Relaxed structures from a DFT study of an adlayer of SiF on Co/Si-terminated CoSi(100)

They can include metastable forms and reference structures, such as a clean host or a free molecule. Learned potentials proposed many of the starting structures, and made any amorphous part.

A slab (Co48FSi49), relaxed in rev-vdW-DF2 with the first 48 atoms held:
98
Lattice="12.4992 0 0 -3.1248 9.3744 0 0 0 25" pbc="T T F"
Co 0 2.219 6
Co 6.25 2.219 6
Co 3.125 5.344 6
Co 9.374 5.344 6
Co 0 8.469 6
Co 6.25 8.469 6
Si 0.983 0 6.055
Si 7.232 0 6.055
Si 4.107 3.125 6.055
Si 10.357 3.125 6.055
Si 0.983 6.25 6.055
Si 7.232 6.25 6.055
Si 4.687 0.58 6.874
Si 10.937 0.58 6.874
Co 2.468 1.562 6.929
Co 8.718 1.562 6.929
Si 1.562 3.704 6.874
Si 7.812 3.704 6.874
Co -0.657 4.687 6.929
Co 5.593 4.687 6.929
Si -1.562 6.829 6.874
Si 4.687 6.829 6.874
Co 2.468 7.812 6.929
Co 8.718 7.812 6.929
Co 4.687 2.468 8.21
Co 10.937 2.468 8.21
Co 1.562 5.593 8.21
Co 7.812 5.593 8.21
Co -1.562 8.718 8.21
Co 4.687 8.718 8.21
Si 0.58 1.562 8.264
Si 6.829 1.562 8.264
Si 3.704 4.687 8.264
Si 9.954 4.687 8.264
Si 0.58 7.812 8.264
Si 6.829 7.812 8.264
Co 5.344 0 9.139
Co 11.594 0 9.139
Si 3.125 0.983 9.084
Si 9.374 0.983 9.084
Co 2.219 3.125 9.139
Co 8.469 3.125 9.139
Si 0 4.107 9.084
Si 6.25 4.107 9.084
Co -0.906 6.25 9.139
Co 5.344 6.25 9.139
Si 3.125 7.232 9.084
Si 9.374 7.232 9.084
Co 0.006 2.217 10.424
Co 6.265 2.218 10.426
Co 3.146 5.344 10.414
Co 9.384 5.344 10.421
Co 0.01 8.477 10.41
Co 6.255 8.462 10.429
Si 0.978 0.006 10.477
Si 4.112 3.131 10.49
Si 10.355 3.129 10.504
Si 0.986 6.248 10.486
Si 7.234 6.248 10.503
Si 4.102 9.366 10.502
Si 4.706 0.595 11.297
Si 10.939 0.562 11.306
Co 2.487 1.539 11.303
Co 8.728 1.532 11.312
Si 1.566 3.667 11.293
Si 7.826 3.701 11.303
Co -0.646 4.68 11.335
Co 5.622 4.667 11.309
Si -1.555 6.822 11.299
Si 4.68 6.815 11.321
Co 8.736 7.78 11.324
Co 2.47 7.779 11.356
Co 4.733 2.513 12.613
Co 10.973 2.474 12.615
Co 1.64 5.531 12.584
Co 7.889 5.619 12.63
Co 4.716 8.734 12.621
Co -1.55 8.751 12.579
Si 0.561 7.926 12.732
Si 0.606 1.536 12.846
Si 3.755 4.665 12.841
Si 6.848 7.791 12.84
Si 6.857 1.554 12.858
Si 10.027 4.691 12.907
Co 2.192 3.076 13.42
Co 8.476 3.081 13.392
Co 5.332 6.196 13.42
Co 8.46 9.308 13.418
Co 2.182 9.363 13.418
Si 9.46 0.935 13.47
Si 3.206 0.983 13.483
Si 0.051 4.032 13.499
Si 6.361 4.081 13.47
Co -0.79 6.234 13.457
Si 9.508 7.199 13.505
Si 3.19 7.213 13.585
Si 1.088 6.279 14.683
F 1.499 5.73 16.148

A slab (Co48FSi49), relaxed in rev-vdW-DF2 with the first 48 atoms held:
98
Lattice="12.4992 0 0 -3.1248 9.3744 0 0 0 25" pbc="T T F"
Co 0 2.219 6
Co 6.25 2.219 6
Co 3.125 5.344 6
Co 9.374 5.344 6
Co 0 8.469 6
Co 6.25 8.469 6
Si 0.983 0 6.055
Si 7.232 0 6.055
Si 4.107 3.125 6.055
Si 10.357 3.125 6.055
Si 0.983 6.25 6.055
Si 7.232 6.25 6.055
Si 4.687 0.58 6.874
Si 10.937 0.58 6.874
Co 2.468 1.562 6.929
Co 8.718 1.562 6.929
Si 1.562 3.704 6.874
Si 7.812 3.704 6.874
Co -0.657 4.687 6.929
Co 5.593 4.687 6.929
Si -1.562 6.829 6.874
Si 4.687 6.829 6.874
Co 2.468 7.812 6.929
Co 8.718 7.812 6.929
Co 4.687 2.468 8.21
Co 10.937 2.468 8.21
Co 1.562 5.593 8.21
Co 7.812 5.593 8.21
Co -1.562 8.718 8.21
Co 4.687 8.718 8.21
Si 0.58 1.562 8.264
Si 6.829 1.562 8.264
Si 3.704 4.687 8.264
Si 9.954 4.687 8.264
Si 0.58 7.812 8.264
Si 6.829 7.812 8.264
Co 5.344 0 9.139
Co 11.594 0 9.139
Si 3.125 0.983 9.084
Si 9.374 0.983 9.084
Co 2.219 3.125 9.139
Co 8.469 3.125 9.139
Si 0 4.107 9.084
Si 6.25 4.107 9.084
Co -0.906 6.25 9.139
Co 5.344 6.25 9.139
Si 3.125 7.232 9.084
Si 9.374 7.232 9.084
Co 0.012 2.223 10.432
Co 6.262 2.214 10.421
Co 3.134 5.338 10.422
Co 9.388 5.34 10.417
Co 0.004 8.467 10.44
Co 6.267 8.466 10.43
Si 0.982 0.008 10.483
Si 7.237 0.001 10.491
Si 4.107 3.127 10.491
Si 10.361 3.123 10.497
Si 0.981 6.25 10.495
Si 7.232 6.25 10.487
Si 4.695 0.575 11.3
Si 10.953 0.564 11.318
Co 2.484 1.54 11.318
Co 8.746 1.528 11.315
Si 1.562 3.699 11.31
Si 7.822 3.677 11.297
Co -0.652 4.684 11.333
Co 5.61 4.66 11.309
Si -1.564 6.833 11.311
Si 4.692 6.817 11.3
Co 2.497 7.785 11.3
Co 8.744 7.79 11.316
Co 4.743 2.497 12.603
Co 10.989 2.482 12.62
Co 1.603 5.607 12.616
Co 7.834 5.577 12.593
Co 4.733 8.739 12.607
Co -1.502 8.754 12.663
Si 6.867 1.549 12.846
Si 0.609 1.573 12.842
Si 3.734 4.676 12.84
Si 9.995 4.655 12.84
Si 0.667 7.78 12.827
Si 6.842 7.812 12.84
Co 2.212 3.084 13.412
Co 8.474 3.064 13.403
Co 5.336 6.197 13.4
Co 2.219 9.329 13.397
Co 8.485 9.308 13.445
Si 9.482 0.939 13.488
Si 3.242 0.966 13.481
Si 0.089 4.085 13.52
Si 6.34 4.057 13.474
Co -0.893 6.224 13.467
Si 9.291 7.101 13.472
Si 3.224 7.202 13.48
Si -1.391 7.922 14.729
F -1.329 8.566 16.2

A slab (Co48FSi49), relaxed in rev-vdW-DF2 with the first 48 atoms held:
98
Lattice="12.4992 0 0 -3.1248 9.3744 0 0 0 25" pbc="T T F"
Co 0 2.219 6
Co 6.25 2.219 6
Co 3.125 5.344 6
Co 9.374 5.344 6
Co 0 8.469 6
Co 6.25 8.469 6
Si 0.983 0 6.055
Si 7.232 0 6.055
Si 4.107 3.125 6.055
Si 10.357 3.125 6.055
Si 0.983 6.25 6.055
Si 7.232 6.25 6.055
Si 4.687 0.58 6.874
Si 10.937 0.58 6.874
Co 2.468 1.562 6.929
Co 8.718 1.562 6.929
Si 1.562 3.704 6.874
Si 7.812 3.704 6.874
Co -0.657 4.687 6.929
Co 5.593 4.687 6.929
Si -1.562 6.829 6.874
Si 4.687 6.829 6.874
Co 2.468 7.812 6.929
Co 8.718 7.812 6.929
Co 4.687 2.468 8.21
Co 10.937 2.468 8.21
Co 1.562 5.593 8.21
Co 7.812 5.593 8.21
Co -1.562 8.718 8.21
Co 4.687 8.718 8.21
Si 0.58 1.562 8.264
Si 6.829 1.562 8.264
Si 3.704 4.687 8.264
Si 9.954 4.687 8.264
Si 0.58 7.812 8.264
Si 6.829 7.812 8.264
Co 5.344 0 9.139
Co 11.594 0 9.139
Si 3.125 0.983 9.084
Si 9.374 0.983 9.084
Co 2.219 3.125 9.139
Co 8.469 3.125 9.139
Si 0 4.107 9.084
Si 6.25 4.107 9.084
Co -0.906 6.25 9.139
Co 5.344 6.25 9.139
Si 3.125 7.232 9.084
Si 9.374 7.232 9.084
Co 0 2.219 10.428
Co 6.256 2.211 10.427
Co 3.154 5.332 10.411
Co 9.384 5.347 10.425
Si 1.005 6.211 10.44
Co -0.001 8.462 10.418
Co 6.264 8.463 10.432
Si 0.976 0.011 10.506
Si 7.238 0.008 10.493
Si 4.109 3.116 10.492
Si 10.351 3.133 10.506
Si 7.235 6.25 10.501
Si 4.674 0.565 11.337
Si 10.934 0.58 11.307
Co 2.471 1.545 11.333
Co 8.724 1.536 11.317
Si 1.55 3.683 11.294
Si 7.814 3.69 11.308
Co -0.661 4.695 11.322
Co 5.611 4.656 11.314
Si -1.575 6.84 11.304
Si 4.708 6.819 11.309
Co 2.541 7.79 11.273
Co 8.742 7.797 11.327
Si 0.695 7.67 12.525
Co 4.727 2.479 12.613
Co 10.978 2.505 12.627
Co 1.616 5.572 12.563
Co 7.868 5.61 12.619
Co 4.704 8.744 12.632
Co -1.533 8.744 12.687
Si 3.742 4.68 12.834
Si 6.845 7.804 12.848
Si 6.818 1.508 12.872
Si 0.595 1.58 12.869
Si 10.014 4.697 12.907
Co 8.453 3.074 13.401
Co 2.168 3.154 13.421
Co 5.341 6.198 13.41
Co 8.448 9.331 13.416
Si 9.457 0.953 13.476
Si 0.057 4.132 13.514
Si 6.344 4.062 13.478
Co -0.852 6.333 13.455
Si 3.215 7.176 13.503
Si 9.432 7.193 13.499
Co 2.061 9.224 13.52
Si 3.148 1.123 13.562
Si -0.126 8.354 14.575
F -0.336 8.365 16.176

A slab (Co48FSi49), relaxed in rev-vdW-DF2 with the first 48 atoms held:
98
Lattice="12.4992 0 0 -3.1248 9.3744 0 0 0 25" pbc="T T F"
Co 0 2.219 6
Co 6.25 2.219 6
Co 3.125 5.344 6
Co 9.374 5.344 6
Co 0 8.469 6
Co 6.25 8.469 6
Si 0.983 0 6.055
Si 7.232 0 6.055
Si 4.107 3.125 6.055
Si 10.357 3.125 6.055
Si 0.983 6.25 6.055
Si 7.232 6.25 6.055
Si 4.687 0.58 6.874
Si 10.937 0.58 6.874
Co 2.468 1.562 6.929
Co 8.718 1.562 6.929
Si 1.562 3.704 6.874
Si 7.812 3.704 6.874
Co -0.657 4.687 6.929
Co 5.593 4.687 6.929
Si -1.562 6.829 6.874
Si 4.687 6.829 6.874
Co 2.468 7.812 6.929
Co 8.718 7.812 6.929
Co 4.687 2.468 8.21
Co 10.937 2.468 8.21
Co 1.562 5.593 8.21
Co 7.812 5.593 8.21
Co -1.562 8.718 8.21
Co 4.687 8.718 8.21
Si 0.58 1.562 8.264
Si 6.829 1.562 8.264
Si 3.704 4.687 8.264
Si 9.954 4.687 8.264
Si 0.58 7.812 8.264
Si 6.829 7.812 8.264
Co 5.344 0 9.139
Co 11.594 0 9.139
Si 3.125 0.983 9.084
Si 9.374 0.983 9.084
Co 2.219 3.125 9.139
Co 8.469 3.125 9.139
Si 0 4.107 9.084
Si 6.25 4.107 9.084
Co -0.906 6.25 9.139
Co 5.344 6.25 9.139
Si 3.125 7.232 9.084
Si 9.374 7.232 9.084
Co 0.004 2.218 10.44
Co 6.267 2.216 10.43
Co 3.137 5.339 10.421
Co 9.386 5.348 10.431
Co 0.009 8.463 10.422
Co 6.262 8.465 10.417
Si 0.981 0 10.494
Si 7.232 0 10.487
Si 4.112 3.126 10.491
Si 10.356 3.133 10.482
Si 7.235 6.248 10.496
Si 0.982 6.252 10.491
Si 4.691 0.567 11.3
Si 10.935 0.583 11.31
Co 2.497 1.535 11.299
Co 8.743 1.541 11.316
Si 1.57 3.7 11.3
Si 7.828 3.689 11.317
Co -0.642 4.665 11.317
Co 5.62 4.654 11.314
Si -1.562 6.823 11.309
Si 4.697 6.802 11.297
Co 2.486 7.785 11.309
Co 8.722 7.808 11.332
Co 4.732 2.489 12.607
Co 1.617 5.622 12.603
Co 7.865 5.607 12.62
Co -1.521 8.732 12.614
Co 4.71 8.703 12.594
Co 10.995 2.503 12.661
Si 0.667 1.53 12.827
Si 6.841 1.563 12.84
Si 3.742 4.674 12.847
Si 9.983 4.697 12.841
Si 0.61 7.801 12.84
Si 6.87 7.78 12.84
Co 2.218 3.079 13.397
Co 8.484 3.06 13.444
Co -0.913 6.209 13.411
Co 5.349 6.189 13.403
Co 2.211 9.322 13.4
Si 9.291 0.854 13.473
Si 3.223 0.952 13.48
Si 0.116 4.09 13.48
Si 6.356 4.064 13.487
Si 3.215 7.182 13.474
Si 9.464 7.21 13.52
Co 8.483 9.347 13.464
Si 11.118 1.67 14.727
F 11.202 2.32 16.193

A slab (Co48F4Si52), relaxed in rev-vdW-DF2 with the first 48 atoms held:
104
Lattice="12.4992 0 0 -3.1248 9.3744 0 0 0 25" pbc="T T F"
Co 0 2.219 6
Co 6.25 2.219 6
Co 3.125 5.344 6
Co 9.374 5.344 6
Co 0 8.469 6
Co 6.25 8.469 6
Si 0.983 0 6.055
Si 7.232 0 6.055
Si 4.107 3.125 6.055
Si 10.357 3.125 6.055
Si 0.983 6.25 6.055
Si 7.232 6.25 6.055
Si 4.687 0.58 6.874
Si 10.937 0.58 6.874
Co 2.468 1.562 6.929
Co 8.718 1.562 6.929
Si 1.562 3.704 6.874
Si 7.812 3.704 6.874
Co -0.657 4.687 6.929
Co 5.593 4.687 6.929
Si -1.562 6.829 6.874
Si 4.687 6.829 6.874
Co 2.468 7.812 6.929
Co 8.718 7.812 6.929
Co 4.687 2.468 8.21
Co 10.937 2.468 8.21
Co 1.562 5.593 8.21
Co 7.812 5.593 8.21
Co -1.562 8.718 8.21
Co 4.687 8.718 8.21
Si 0.58 1.562 8.264
Si 6.829 1.562 8.264
Si 3.704 4.687 8.264
Si 9.954 4.687 8.264
Si 0.58 7.812 8.264
Si 6.829 7.812 8.264
Co 5.344 0 9.139
Co 11.594 0 9.139
Si 3.125 0.983 9.084
Si 9.374 0.983 9.084
Co 2.219 3.125 9.139
Co 8.469 3.125 9.139
Si 0 4.107 9.084
Si 6.25 4.107 9.084
Co -0.906 6.25 9.139
Co 5.344 6.25 9.139
Si 3.125 7.232 9.084
Si 9.374 7.232 9.084
Co 0.016 2.229 10.436
Co 6.255 2.224 10.414
Co 3.126 5.335 10.422
Co 9.393 5.35 10.407
Co -0.02 8.456 10.413
Co 6.256 8.472 10.413
Si 0.966 0.001 10.509
Si 7.223 0.009 10.482
Si 4.101 3.128 10.511
Si 10.36 3.144 10.498
Si 0.99 6.223 10.496
Si 7.236 6.246 10.497
Si 4.682 0.581 11.27
Si 10.946 0.592 11.299
Co 2.467 1.526 11.333
Co 8.726 1.537 11.304
Si 1.577 3.696 11.32
Si 7.819 3.661 11.295
Co -0.641 4.704 11.348
Co 5.611 4.672 11.337
Si -1.573 6.824 11.318
Si 4.696 6.808 11.305
Co 2.514 7.759 11.306
Co 8.733 7.778 11.366
Co 4.721 2.451 12.61
Co 10.964 2.51 12.611
Co 7.906 5.518 12.591
Si 0.619 7.829 12.601
Co 4.682 8.742 12.581
Co 1.672 5.599 12.699
Si 6.788 7.926 12.729
Co -1.543 8.71 12.712
Si 6.858 1.534 12.917
Si 0.595 1.559 12.878
Si 3.809 4.658 12.925
Si 10.042 4.686 12.924
Co 2.203 3.087 13.426
Co 8.455 3.079 13.412
Co 2.206 9.268 13.399
Co 8.414 9.355 13.416
Si 3.203 0.96 13.541
Si 9.437 0.978 13.483
Si 0.05 4.041 13.484
Si 6.312 4.02 13.504
Co 5.462 6.215 13.457
Co -0.824 6.287 13.552
Si 3.268 7.195 13.592
Si 9.352 7.168 13.579
Si 7.313 6.276 14.724
Si 1.042 6.136 14.885
Si -0.947 8.129 14.92
Si 1.405 8.53 15.306
F 1.268 5.2 16.189
F 7.734 5.67 16.16
F -1.909 8.296 16.212
F 1.877 8.993 16.777

A slab (Co48F4Si52), relaxed in rev-vdW-DF2 with the first 48 atoms held:
104
Lattice="12.4992 0 0 -3.1248 9.3744 0 0 0 25" pbc="T T F"
Co 0 2.219 6
Co 6.25 2.219 6
Co 3.125 5.344 6
Co 9.374 5.344 6
Co 0 8.469 6
Co 6.25 8.469 6
Si 0.983 0 6.055
Si 7.232 0 6.055
Si 4.107 3.125 6.055
Si 10.357 3.125 6.055
Si 0.983 6.25 6.055
Si 7.232 6.25 6.055
Si 4.687 0.58 6.874
Si 10.937 0.58 6.874
Co 2.468 1.562 6.929
Co 8.718 1.562 6.929
Si 1.562 3.704 6.874
Si 7.812 3.704 6.874
Co -0.657 4.687 6.929
Co 5.593 4.687 6.929
Si -1.562 6.829 6.874
Si 4.687 6.829 6.874
Co 2.468 7.812 6.929
Co 8.718 7.812 6.929
Co 4.687 2.468 8.21
Co 10.937 2.468 8.21
Co 1.562 5.593 8.21
Co 7.812 5.593 8.21
Co -1.562 8.718 8.21
Co 4.687 8.718 8.21
Si 0.58 1.562 8.264
Si 6.829 1.562 8.264
Si 3.704 4.687 8.264
Si 9.954 4.687 8.264
Si 0.58 7.812 8.264
Si 6.829 7.812 8.264
Co 5.344 0 9.139
Co 11.594 0 9.139
Si 3.125 0.983 9.084
Si 9.374 0.983 9.084
Co 2.219 3.125 9.139
Co 8.469 3.125 9.139
Si 0 4.107 9.084
Si 6.25 4.107 9.084
Co -0.906 6.25 9.139
Co 5.344 6.25 9.139
Si 3.125 7.232 9.084
Si 9.374 7.232 9.084
Co 0.013 2.215 10.427
Co 6.243 2.22 10.424
Co 9.383 5.333 10.413
Co 3.13 5.357 10.425
Co 0.017 8.473 10.424
Co 6.247 8.454 10.42
Si 0.985 0.004 10.492
Si 4.101 3.144 10.504
Si 10.356 3.12 10.495
Si 7.236 6.225 10.48
Si 0.98 6.258 10.506
Si 4.108 9.368 10.48
Si 4.688 0.593 11.309
Si 10.949 0.552 11.31
Co 2.489 1.542 11.315
Co 8.753 1.525 11.303
Si 1.562 3.69 11.31
Si 7.798 3.685 11.316
Co -0.645 4.649 11.311
Si -1.552 6.797 11.301
Si 4.675 6.836 11.316
Co 2.473 7.824 11.339
Co 8.762 7.771 11.289
Co 5.577 4.696 11.352
Co 10.962 2.454 12.601
Co 1.596 5.604 12.62
Co 7.844 5.574 12.593
Co -1.527 8.71 12.597
Si 6.881 1.544 12.691
Co 4.726 2.5 12.688
Si 6.905 7.741 12.687
Co 4.729 8.739 12.663
Si 0.585 1.526 12.902
Si 9.98 4.633 12.898
Si 3.729 4.715 12.9
Si 0.617 7.801 12.912
Si 3.143 0.898 13.44
Co 2.205 3.059 13.412
Co -0.911 6.179 13.395
Co 8.492 9.216 13.449
Co 5.332 0.035 13.494
Co 8.461 3.014 13.456
Si 0.08 4.047 13.471
Co 5.313 6.324 13.503
Si 9.476 7.137 13.488
Si 3.121 7.205 13.497
Si 9.419 0.962 13.567
Si 6.244 4.198 13.611
Si 5.234 1.854 14.899
Si 5.292 8.114 14.913
Si 7.385 2.727 15.304
Si 7.476 8.918 15.324
F 4.187 2.115 16.113
F 4.294 8.4 16.163
F 10.922 0.041 16.821
F 7.766 3.144 16.812

A slab (Co48F4Si52), relaxed in rev-vdW-DF2 with the first 48 atoms held:
104
Lattice="12.4992 0 0 -3.1248 9.3744 0 0 0 25" pbc="T T F"
Co 0 2.219 6
Co 6.25 2.219 6
Co 3.125 5.344 6
Co 9.374 5.344 6
Co 0 8.469 6
Co 6.25 8.469 6
Si 0.983 0 6.055
Si 7.232 0 6.055
Si 4.107 3.125 6.055
Si 10.357 3.125 6.055
Si 0.983 6.25 6.055
Si 7.232 6.25 6.055
Si 4.687 0.58 6.874
Si 10.937 0.58 6.874
Co 2.468 1.562 6.929
Co 8.718 1.562 6.929
Si 1.562 3.704 6.874
Si 7.812 3.704 6.874
Co -0.657 4.687 6.929
Co 5.593 4.687 6.929
Si -1.562 6.829 6.874
Si 4.687 6.829 6.874
Co 2.468 7.812 6.929
Co 8.718 7.812 6.929
Co 4.687 2.468 8.21
Co 10.937 2.468 8.21
Co 1.562 5.593 8.21
Co 7.812 5.593 8.21
Co -1.562 8.718 8.21
Co 4.687 8.718 8.21
Si 0.58 1.562 8.264
Si 6.829 1.562 8.264
Si 3.704 4.687 8.264
Si 9.954 4.687 8.264
Si 0.58 7.812 8.264
Si 6.829 7.812 8.264
Co 5.344 0 9.139
Co 11.594 0 9.139
Si 3.125 0.983 9.084
Si 9.374 0.983 9.084
Co 2.219 3.125 9.139
Co 8.469 3.125 9.139
Si 0 4.107 9.084
Si 6.25 4.107 9.084
Co -0.906 6.25 9.139
Co 5.344 6.25 9.139
Si 3.125 7.232 9.084
Si 9.374 7.232 9.084
Co 0.01 2.224 10.431
Co 6.26 2.218 10.414
Co 3.129 5.333 10.427
Co 9.381 5.347 10.418
Co -0.014 8.456 10.409
Co 6.266 8.472 10.434
Si 0.973 0.014 10.493
Si 7.232 0.005 10.499
Si 4.106 3.123 10.5
Si 10.356 3.133 10.509
Si 0.986 6.225 10.486
Si 7.231 6.256 10.487
Si 4.683 0.589 11.264
Si 10.942 0.576 11.314
Co 2.478 1.534 11.319
Si 1.566 3.691 11.316
Si 7.822 3.697 11.29
Co 5.619 4.651 11.314
Si -1.565 6.846 11.294
Si 4.695 6.796 11.309
Co 2.51 7.771 11.298
Co 8.742 7.803 11.31
Co 8.73 1.548 11.352
Co -0.669 4.698 11.366
Co 4.738 2.465 12.608
Co 7.843 5.607 12.598
Si 0.614 7.833 12.596
Co 4.693 8.698 12.609
Co 11.013 2.473 12.669
Co 1.637 5.599 12.665
Co -1.541 8.731 12.701
Si 0.634 1.547 12.865
Si 6.852 1.543 12.884
Si 3.766 4.642 12.859
Si 9.975 4.761 12.854
Si 6.849 7.773 12.854
Co 2.2 3.089 13.434
Co 8.499 3.093 13.446
Co 5.338 6.171 13.425
Co 2.193 9.283 13.399
Co 8.421 9.341 13.45
Si 9.367 0.799 13.484
Si 3.204 0.984 13.545
Si 0.061 4.048 13.494
Si 6.351 4.061 13.498
Si 3.214 7.177 13.548
Si 9.366 7.181 13.466
Co -0.862 6.308 13.552
Si 10.183 2.673 14.74
Si 1.028 6.16 14.858
Si -0.985 8.163 14.91
Si 1.36 8.559 15.299
F 10.889 2.674 16.179
F 1.285 5.235 16.166
F -1.986 8.309 16.177
F 1.84 9.013 16.771

A slab (Co48F4Si52), relaxed in rev-vdW-DF2 with the first 48 atoms held:
104
Lattice="12.4992 0 0 -3.1248 9.3744 0 0 0 25" pbc="T T F"
Co 0 2.219 6
Co 6.25 2.219 6
Co 3.125 5.344 6
Co 9.374 5.344 6
Co 0 8.469 6
Co 6.25 8.469 6
Si 0.983 0 6.055
Si 7.232 0 6.055
Si 4.107 3.125 6.055
Si 10.357 3.125 6.055
Si 0.983 6.25 6.055
Si 7.232 6.25 6.055
Si 4.687 0.58 6.874
Si 10.937 0.58 6.874
Co 2.468 1.562 6.929
Co 8.718 1.562 6.929
Si 1.562 3.704 6.874
Si 7.812 3.704 6.874
Co -0.657 4.687 6.929
Co 5.593 4.687 6.929
Si -1.562 6.829 6.874
Si 4.687 6.829 6.874
Co 2.468 7.812 6.929
Co 8.718 7.812 6.929
Co 4.687 2.468 8.21
Co 10.937 2.468 8.21
Co 1.562 5.593 8.21
Co 7.812 5.593 8.21
Co -1.562 8.718 8.21
Co 4.687 8.718 8.21
Si 0.58 1.562 8.264
Si 6.829 1.562 8.264
Si 3.704 4.687 8.264
Si 9.954 4.687 8.264
Si 0.58 7.812 8.264
Si 6.829 7.812 8.264
Co 5.344 0 9.139
Co 11.594 0 9.139
Si 3.125 0.983 9.084
Si 9.374 0.983 9.084
Co 2.219 3.125 9.139
Co 8.469 3.125 9.139
Si 0 4.107 9.084
Si 6.25 4.107 9.084
Co -0.906 6.25 9.139
Co 5.344 6.25 9.139
Si 3.125 7.232 9.084
Si 9.374 7.232 9.084
Co 0.004 2.222 10.427
Co 6.252 2.215 10.434
Co 3.151 5.342 10.42
Co 9.377 5.337 10.415
Co -0.019 8.463 10.384
Co 6.252 8.46 10.426
Si 0.968 0.02 10.492
Si 7.234 0.009 10.501
Si 4.106 3.132 10.505
Si 10.35 3.128 10.511
Si 1.005 6.213 10.456
Si 7.241 6.233 10.483
Si 4.681 0.579 11.322
Si 10.931 0.568 11.321
Co 2.467 1.541 11.318
Co 8.712 1.529 11.341
Si 1.551 3.685 11.304
Si 7.803 3.682 11.318
Co -0.66 4.687 11.332
Co 5.605 4.685 11.329
Si -1.575 6.803 11.3
Si 4.719 6.829 11.309
Co 2.557 7.79 11.313
Co 8.772 7.781 11.303
Si 0.608 7.784 12.448
Co 4.72 2.491 12.626
Co 10.953 2.472 12.617
Co 1.635 5.578 12.611
Co 7.879 5.601 12.607
Si 6.9 7.775 12.69
Co -1.542 8.712 12.651
Co 4.718 8.734 12.707
Si 0.59 1.548 12.907
Si 6.806 1.534 12.907
Si 3.795 4.672 12.909
Si 10.027 4.687 12.932
Co 2.173 3.134 13.412
Co 8.427 3.109 13.417
Si 3.143 1.082 13.512
Si 0.041 4.066 13.499
Si 6.33 4.115 13.524
Co -0.818 6.317 13.533
Co 5.377 6.277 13.489
Si 3.195 7.134 13.501
Si 9.453 7.155 13.529
Co 2.033 9.24 13.502
Co 8.489 9.23 13.459
Si 9.38 1.007 13.57
Si 1.211 6.538 14.739
Si -0.361 8.339 14.684
Si 5.311 8.059 14.928
Si 7.444 8.996 15.327
F -0.949 8.742 16.133
F 1.529 5.827 16.151
F 4.271 8.314 16.151
F 10.889 0.131 16.82

A slab (Co48F6Si54), relaxed in rev-vdW-DF2 with the first 48 atoms held:
108
Lattice="12.4992 0 0 -3.1248 9.3744 0 0 0 25" pbc="T T F"
Co 0 2.219 6
Co 6.25 2.219 6
Co 3.125 5.344 6
Co 9.374 5.344 6
Co 0 8.469 6
Co 6.25 8.469 6
Si 0.983 0 6.055
Si 7.232 0 6.055
Si 4.107 3.125 6.055
Si 10.357 3.125 6.055
Si 0.983 6.25 6.055
Si 7.232 6.25 6.055
Si 4.687 0.58 6.874
Si 10.937 0.58 6.874
Co 2.468 1.562 6.929
Co 8.718 1.562 6.929
Si 1.562 3.704 6.874
Si 7.812 3.704 6.874
Co -0.657 4.687 6.929
Co 5.593 4.687 6.929
Si -1.562 6.829 6.874
Si 4.687 6.829 6.874
Co 2.468 7.812 6.929
Co 8.718 7.812 6.929
Co 4.687 2.468 8.21
Co 10.937 2.468 8.21
Co 1.562 5.593 8.21
Co 7.812 5.593 8.21
Co -1.562 8.718 8.21
Co 4.687 8.718 8.21
Si 0.58 1.562 8.264
Si 6.829 1.562 8.264
Si 3.704 4.687 8.264
Si 9.954 4.687 8.264
Si 0.58 7.812 8.264
Si 6.829 7.812 8.264
Co 5.344 0 9.139
Co 11.594 0 9.139
Si 3.125 0.983 9.084
Si 9.374 0.983 9.084
Co 2.219 3.125 9.139
Co 8.469 3.125 9.139
Si 0 4.107 9.084
Si 6.25 4.107 9.084
Co -0.906 6.25 9.139
Co 5.344 6.25 9.139
Si 3.125 7.232 9.084
Si 9.374 7.232 9.084
Co 0.011 2.233 10.426
Co 6.26 2.232 10.426
Co 3.125 5.338 10.425
Co 9.374 5.338 10.425
Co -0.014 8.453 10.41
Co 6.235 8.453 10.41
Si 0.97 0.011 10.501
Si 7.22 0.011 10.501
Si 4.102 3.137 10.51
Si 10.351 3.137 10.509
Si 0.989 6.221 10.492
Si 7.239 6.221 10.492
Si 4.676 0.59 11.268
Si 10.926 0.59 11.268
Co 2.465 1.527 11.331
Co 8.715 1.527 11.332
Si 1.572 3.683 11.322
Si 7.822 3.683 11.322
Si -1.559 6.818 11.302
Si 4.691 6.818 11.302
Co 2.525 7.77 11.305
Co 8.775 7.77 11.305
Co -0.646 4.693 11.355
Co 5.603 4.693 11.355
Co 4.708 2.462 12.609
Co 10.957 2.462 12.609
Si 0.605 7.837 12.591
Si 6.854 7.837 12.59
Co 1.641 5.581 12.686
Co 7.89 5.581 12.685
Co -1.545 8.711 12.697
Co 4.705 8.711 12.698
Si 0.595 1.546 12.904
Si 6.844 1.546 12.905
Si 3.794 4.65 12.93
Si 10.044 4.65 12.93
Co 2.193 3.081 13.434
Co 8.443 3.081 13.434
Co 2.195 9.267 13.395
Co 8.445 9.267 13.395
Si 0.037 4.014 13.498
Si 6.286 4.014 13.498
Co -0.835 6.278 13.544
Co 5.414 6.278 13.544
Si 3.149 7.152 13.532
Si 9.399 7.152 13.532
Si 3.192 0.968 13.559
Si 9.442 0.969 13.559
Si 1.02 6.158 14.885
Si 7.269 6.158 14.885
Si -0.939 8.113 14.908
Si 5.311 8.112 14.908
Si 1.371 8.591 15.308
Si 7.622 8.59 15.308
F 1.262 5.235 16.191
F 7.512 5.236 16.192
F -1.876 8.192 16.227
F 4.376 8.191 16.227
F 1.725 9.09 16.794
F 7.976 9.088 16.794
